La6N2O2Se3S (Cm)

This crystal was modelled from La3NOS2 (C2/m; itself a constructed crystal) by replacing 75% of the S by Se in an ordered pattern.

r2SCAN: meta-GGA DFT, gave the structure
HSE06: hybrid DFT, at the r2SCAN geometry
PBEsol: plane-wave DFT, relaxed for itself

Computing times, on virtual CPUs of a shared Intel Xeon server
Method | k-points | One run
r2SCAN | 6×6×3 | 7.3 min on 4 CPUs
PBEsol | 6×6×3 | 5.2 min on 2 CPUs
r2SCAN+D3(BJ)-ATM | 6×6×3 | 8.7 min on 1 CPU
HSE06 | 3×3×2 | 3.3 min on 2 CPUs
DD-RSH-CAM | 3×3×2 | 4.7 min on 2 CPUs
One run is the wall time to compute the 14-atom cell from scratch, at fixed geometry with those k-points, plus any analysis of its bands, orbitals and charges, which differs between methods. One run of DD-RSH-CAM leaves out the run for its permittivity.

The formation energy's elemental references include the S8 molecule.

The crystal is monoclinic (Cm). Its primitive cell in POSCAR format:
La6N2O2Se3S
1.0
0 -4.141 0
-8.1049 2.0705 -0.0996
1.2187 0 -10.0521
N O Se S La
2 2 3 1 6
Direct
0.898 0.796 0.1881
0.1004 0.2007 0.81
0.5306 0.0611 0.1476
0.4687 0.9374 0.8593
0.7891 0.5782 0.8445
0.2075 0.415 0.1529
0.3807 0.7614 0.5169
0.633 0.2661 0.4761
0.9592 0.9184 0.7341
0.0382 0.0765 0.2738
0.798 0.596 0.3277
0.1976 0.3951 0.6665
0.6109 0.2218 0.9514
0.3882 0.7764 0.051

Property | r2SCAN | HSE06 | PBEsol
Band gap (eV) | 2.29 | 2.85 | 1.79
Formation energy (eV/atom) | −2.597 | n/a | −2.333
Volume per atom (Å³) | 24.13 | n/a | 23.13
Mean static permittivity | 19.1 | n/a | 20.2
Harmonic-mean electron mass (m_e) | 0.951 | n/a | 0.870

In r2SCAN the gap is nearly direct; the conduction edge is mainly La d.

At 0 K, r2SCAN finds no imaginary vibration at the zone centre. Its r2SCAN energy of mixing from La3NOS2 and La3NOSe2 in the C2/m structure is +8 meV/atom.